Relaxed structures: Amm2 BaTiO3(100) on R-3m LaCuO2(01-12)

3 cells of BaTiO3(100) on 2 of LaCuO2(01-12), with [011] along [2-1-10]; the film is strained by +0.6% and −4.5% in the plane and +1.8% along its normal. The learned potential PET-MAD placed the film on the substrate, for up to three pairs of terminations. DFT then relaxed up to 6 Å on each side of the interface, with the rest of the substrate held and the rest of the film rigid, and the same atoms of each slab alone.

The interface (15 Ba, 12 Cu, 12 La, 69 O and 15 Ti atoms), relaxed in r2SCAN+rVV10:
123
Lattice="3.8319 0 0 0 12.1079 0 0 0 50.4" pbc="T T F"
O 0.004 4.649 7.164
O 0.004 10.703 7.164
La 1.919 5.849 7.648
La 1.919 11.903 7.648
Cu 0.006 2.964 7.739
Cu 0.006 9.018 7.739
O 0.005 1.242 8.243
O 0.005 7.296 8.243
O 1.921 5.856 9.998
O 1.921 11.91 9.998
La 0 1.182 10.642
La 0 7.236 10.642
Cu 1.92 4.185 10.668
Cu 1.92 10.239 10.668
O 1.917 2.508 11.312
O 1.917 8.562 11.312
O 0 1.064 13.076
O 0 7.118 13.076
La 1.916 2.416 13.733
Cu 0 5.443 13.733
La 1.916 8.47 13.733
Cu 0 11.497 13.733
O 0 3.768 14.391
O 0 9.822 14.391
O 1.916 2.276 16.165
O 1.916 8.33 16.165
Cu 1.916 0.602 16.822
La 0 3.628 16.822
Cu 1.916 6.655 16.822
La 0 9.682 16.822
O 1.916 4.981 17.48
O 1.916 11.034 17.48
O 0 3.384 19.338
O 3.831 9.725 19.258
Cu 3.831 7.981 19.736
La 1.915 11.171 19.818
La 1.916 4.936 19.899
O 0 6.202 19.992
Cu 3.831 1.841 20.254
O 3.831 0.133 20.891
Cu 1.915 8.374 21.712
O 1.916 6.603 21.956
O 1.915 10.146 21.969
Cu 1.916 2.427 22.716
La 3.831 11.063 23.028
La 3.831 6.174 23.111
O 1.915 4.245 23.151
O 1.915 0.642 23.277
O 3.831 8.6 24.585
O 1.915 6.649 24.886
Ti 1.915 4.229 25.01
O 1.915 10.594 24.954
Ti 1.915 0.502 25.108
O 3.831 4.58 25.142
Ti 1.915 8.537 25.076
O 3.831 0.403 25.236
O 1.915 2.466 25.381
O 1.915 8.549 26.891
Ba 3.831 6.449 27.099
Ba 3.831 10.555 27.107
Ba 3.831 2.444 27.213
O 1.915 4.543 27.226
O 1.915 0.42 27.26
Ti 1.915 4.398 29.142
O 3.831 8.589 29.101
Ti 1.916 0.351 29.166
O 3.831 0.467 29.223
O 1.915 2.539 29.195
O 3.831 4.582 29.205
O 1.915 6.647 29.161
O 1.915 10.555 29.182
Ti 1.915 8.472 29.283
O 1.914 0.475 31.208
Ba 0.001 2.438 31.207
O 1.914 4.511 31.208
Ba 0.001 6.474 31.207
O 1.914 8.547 31.208
Ba 0.001 10.51 31.207
Ti 1.926 0.353 33.228
O 3.824 0.52 33.228
O 1.913 2.562 33.23
Ti 1.926 4.389 33.228
O 3.824 4.556 33.228
O 1.913 6.598 33.23
Ti 1.926 8.425 33.228
O 3.824 8.592 33.228
O 1.913 10.634 33.23
O 1.914 0.475 35.252
Ba 0.001 2.438 35.251
O 1.914 4.511 35.252
Ba 0.001 6.474 35.251
O 1.914 8.547 35.252
Ba 0.001 10.51 35.251
Ti 1.926 0.353 37.272
O 3.824 0.52 37.273
O 1.913 2.562 37.274
Ti 1.926 4.389 37.272
O 3.824 4.556 37.273
O 1.913 6.598 37.274
Ti 1.926 8.425 37.272
O 3.824 8.592 37.273
O 1.913 10.634 37.274
O 1.913 0.472 39.274
Ba 0.001 2.442 39.27
O 1.913 4.508 39.274
Ba 0.001 6.478 39.27
O 1.913 8.544 39.274
Ba 0.001 10.514 39.27
Ti 1.912 0.385 41.346
O 3.828 0.505 41.319
O 1.913 2.525 41.349
Ti 1.912 4.421 41.346
O 3.828 4.541 41.319
O 1.913 6.561 41.349
Ti 1.912 8.457 41.346
O 3.828 8.577 41.319
O 1.913 10.597 41.349
Ba 0 2.441 43.249
Ba 0 6.477 43.249
Ba 0 10.513 43.249
O 1.912 0.475 43.264
O 1.912 4.511 43.264
O 1.912 8.547 43.264

The strained slab of Amm2 BaTiO3(100) alone (15 Ba, 45 O and 15 Ti atoms), relaxed in r2SCAN+rVV10:
75
Lattice="3.8319 0 0 0 12.1079 0 0 0 32" pbc="T T F"
O 0.001 0.564 6.933
O 0.001 4.6 6.932
O 0 8.636 6.933
O 1.916 2.613 7.01
O 1.916 6.649 7.009
O 1.916 10.685 7.01
Ti 1.914 0.354 7.096
Ti 1.914 4.39 7.096
Ti 1.915 8.426 7.096
Ba 3.831 2.446 8.921
Ba 3.831 6.481 8.921
Ba 3.831 10.518 8.921
O 1.915 0.477 8.993
O 1.915 4.513 8.993
O 1.915 8.549 8.993
Ti 1.914 0.353 11.031
O 3.831 0.519 11.014
O 1.915 2.557 11.02
Ti 1.915 4.389 11.031
O 3.831 4.555 11.014
O 1.915 6.592 11.02
Ti 1.915 8.425 11.031
O 3.831 8.591 11.014
O 1.915 10.628 11.02
O 1.914 0.472 13.026
Ba 0 2.436 13.025
O 1.914 4.508 13.026
Ba 0 6.472 13.025
O 1.914 8.544 13.026
Ba 0 10.508 13.025
Ti 1.925 0.35 15.046
O 3.823 0.517 15.046
O 1.913 2.559 15.048
Ti 1.925 4.386 15.046
O 3.823 4.553 15.046
O 1.913 6.595 15.048
Ti 1.925 8.422 15.046
O 3.823 8.589 15.046
O 1.913 10.631 15.048
O 1.914 0.472 17.07
Ba 0 2.436 17.069
O 1.914 4.508 17.07
Ba 0 6.472 17.069
O 1.914 8.544 17.07
Ba 0 10.508 17.069
Ti 1.925 0.35 19.09
O 3.823 0.517 19.091
O 1.913 2.559 19.092
Ti 1.925 4.386 19.09
O 3.823 4.553 19.091
O 1.913 6.595 19.092
Ti 1.925 8.422 19.09
O 3.823 8.589 19.091
O 1.913 10.631 19.092
O 1.912 0.469 21.092
Ba 0 2.439 21.088
O 1.912 4.505 21.092
Ba 0 6.475 21.088
O 1.912 8.541 21.092
Ba 0 10.511 21.088
O 3.827 0.502 23.137
O 3.827 4.538 23.137
O 3.827 8.574 23.137
Ti 1.912 0.383 23.164
O 1.913 2.522 23.167
Ti 1.912 4.419 23.164
O 1.913 6.558 23.167
Ti 1.912 8.454 23.164
O 1.913 10.594 23.167
O 1.912 0.472 25.082
Ba 0 2.438 25.067
O 1.912 4.508 25.082
Ba 0 6.474 25.067
O 1.912 8.544 25.082
Ba 0 10.51 25.067

The interface (15 Ba, 12 Cu, 12 La, 69 O and 15 Ti atoms), relaxed in r2SCAN+rVV10:
123
Lattice="3.8319 0 0 0 12.1079 0 0 0 50.4" pbc="T T F"
O 0.004 4.649 6.787
O 0.004 10.703 6.787
La 1.919 5.849 7.271
La 1.919 11.903 7.271
Cu 0.006 2.964 7.362
Cu 0.006 9.018 7.362
O 0.005 1.242 7.866
O 0.005 7.296 7.866
O 1.921 5.856 9.62
O 1.921 11.91 9.62
La 0 1.182 10.264
Cu 1.92 4.185 10.29
La 0 7.236 10.264
Cu 1.92 10.239 10.29
O 1.917 2.508 10.935
O 1.917 8.562 10.935
O 0 1.064 12.698
O 0 7.118 12.698
La 1.916 2.416 13.356
Cu 0 5.443 13.356
La 1.916 8.47 13.356
Cu 0 11.497 13.356
O 0 3.768 14.013
O 0 9.822 14.013
O 1.916 2.276 15.787
O 1.916 8.33 15.787
Cu 1.916 0.602 16.445
La 0 3.628 16.445
Cu 1.916 6.655 16.445
La 0 9.682 16.445
O 1.916 4.981 17.102
O 1.916 11.034 17.102
O 3.831 3.56 18.915
O 0.001 9.591 18.875
La 1.915 11.016 19.47
Cu 0 1.899 19.593
La 1.914 4.893 19.587
Cu 0 7.957 19.622
O 0 0.209 20.202
O 3.831 6.264 20.252
O 1.916 10.753 21.834
O 1.914 4.724 22.102
Cu 1.915 9.013 22.13
Cu 1.915 2.956 22.423
La 0 12.023 22.588
La 3.829 6.2 22.657
O 1.915 1.239 22.924
O 1.913 7.449 22.951
Ba 1.914 8.869 25.341
O 3.831 11.068 25.286
O 3.83 6.774 25.356
Ba 1.915 4.76 25.516
Ba 1.914 0.951 25.571
O 3.83 2.929 25.586
Ti 3.83 6.822 27.335
O 1.915 6.966 27.347
O 3.831 8.993 27.264
Ti 3.83 10.874 27.317
O 1.915 10.98 27.338
O 3.831 0.908 27.448
O 3.831 4.962 27.438
Ti 3.829 2.807 27.469
O 1.915 2.939 27.512
O 3.829 6.953 29.414
Ba 1.916 8.903 29.403
O 3.829 10.934 29.392
Ba 1.916 0.807 29.456
O 3.828 2.907 29.486
Ba 1.916 4.891 29.466
O 3.829 0.952 31.447
Ti 0.01 2.78 31.445
O 1.907 2.946 31.446
O 3.829 4.988 31.447
Ti 0.01 6.815 31.445
O 1.907 6.982 31.446
O 3.829 9.024 31.447
Ti 0.01 10.851 31.445
O 1.907 11.018 31.446
Ba 1.916 0.829 33.468
O 3.83 2.902 33.469
Ba 1.916 4.865 33.468
O 3.83 6.938 33.469
Ba 1.916 8.901 33.468
O 3.83 10.974 33.469
O 3.829 0.952 35.491
Ti 0.01 2.78 35.489
O 1.907 2.946 35.49
O 3.829 4.988 35.491
Ti 0.01 6.815 35.489
O 1.907 6.982 35.49
O 3.829 9.024 35.491
Ti 0.01 10.851 35.489
O 1.907 11.018 35.49
Ba 1.916 0.829 37.512
O 3.83 2.902 37.513
Ba 1.916 4.865 37.512
O 3.83 6.938 37.513
Ba 1.916 8.901 37.512
O 3.83 10.974 37.513
O 0 0.955 39.518
Ti 3.829 2.783 39.504
O 1.916 2.958 39.526
O 0 4.991 39.518
Ti 3.829 6.819 39.504
O 1.916 6.994 39.526
O 0 9.027 39.518
Ti 3.829 10.855 39.504
O 1.916 11.03 39.526
O 3.831 2.909 41.54
O 3.831 6.945 41.54
O 3.831 10.981 41.54
Ba 1.916 0.837 41.609
Ba 1.916 4.873 41.609
Ba 1.916 8.909 41.609
Ti 0.001 2.783 43.442
Ti 0.001 6.819 43.442
Ti 0.001 10.855 43.442
O 3.83 1.008 43.532
O 3.83 5.044 43.532
O 3.83 9.08 43.532
O 1.914 2.995 43.62
O 1.914 7.031 43.62
O 1.914 11.067 43.62

The strained slab of Amm2 BaTiO3(100) alone (15 Ba, 45 O and 15 Ti atoms), relaxed in r2SCAN+rVV10:
75
Lattice="3.8319 0 0 0 12.1079 0 0 0 32" pbc="T T F"
Ba 1.914 0.852 6.932
O 3.83 2.916 6.912
Ba 1.913 4.887 6.932
O 3.83 6.952 6.911
Ba 1.914 8.924 6.932
O 3.83 10.988 6.911
O 3.83 0.931 8.837
Ti 3.83 2.832 8.834
O 3.83 4.967 8.837
Ti 3.829 6.868 8.834
O 3.83 9.003 8.836
Ti 3.83 10.904 8.833
O 1.914 2.942 8.86
O 1.914 6.979 8.86
O 1.914 11.014 8.86
Ba 1.916 0.853 10.908
O 3.828 2.916 10.898
Ba 1.916 4.89 10.908
O 3.828 6.952 10.898
Ba 1.916 8.926 10.908
O 3.828 10.988 10.898
O 3.829 0.972 12.909
Ti 0.009 2.799 12.907
O 1.907 2.966 12.907
O 3.829 5.008 12.909
Ti 0.009 6.835 12.907
O 1.907 7.002 12.907
O 3.829 9.044 12.909
Ti 0.009 10.871 12.907
O 1.907 11.038 12.907
Ba 1.916 0.849 14.93
O 3.829 2.921 14.931
Ba 1.916 4.884 14.93
O 3.829 6.957 14.931
Ba 1.916 8.92 14.93
O 3.829 10.993 14.931
O 3.829 0.972 16.953
Ti 0.009 2.799 16.951
O 1.907 2.966 16.951
O 3.829 5.008 16.953
Ti 0.009 6.835 16.951
O 1.907 7.002 16.951
O 3.829 9.044 16.953
Ti 0.009 10.871 16.951
O 1.907 11.038 16.951
Ba 1.916 0.849 18.974
O 3.829 2.921 18.975
Ba 1.916 4.884 18.974
O 3.829 6.957 18.975
Ba 1.916 8.92 18.974
O 3.829 10.993 18.975
O 3.831 0.975 20.98
Ti 3.828 2.803 20.966
O 1.916 2.978 20.988
O 3.831 5.011 20.98
Ti 3.828 6.839 20.966
O 1.916 7.013 20.988
O 3.831 9.047 20.98
Ti 3.828 10.875 20.966
O 1.916 11.049 20.988
O 3.831 2.928 23.002
O 3.831 6.964 23.002
O 3.831 11 23.002
Ba 1.915 0.856 23.071
Ba 1.915 4.892 23.071
Ba 1.915 8.928 23.071
Ti 0.001 2.803 24.904
Ti 0.001 6.839 24.904
Ti 0.001 10.875 24.904
O 3.829 1.028 24.994
O 3.829 5.064 24.994
O 3.829 9.1 24.994
O 1.913 3.015 25.082
O 1.913 7.051 25.082
O 1.913 11.086 25.082
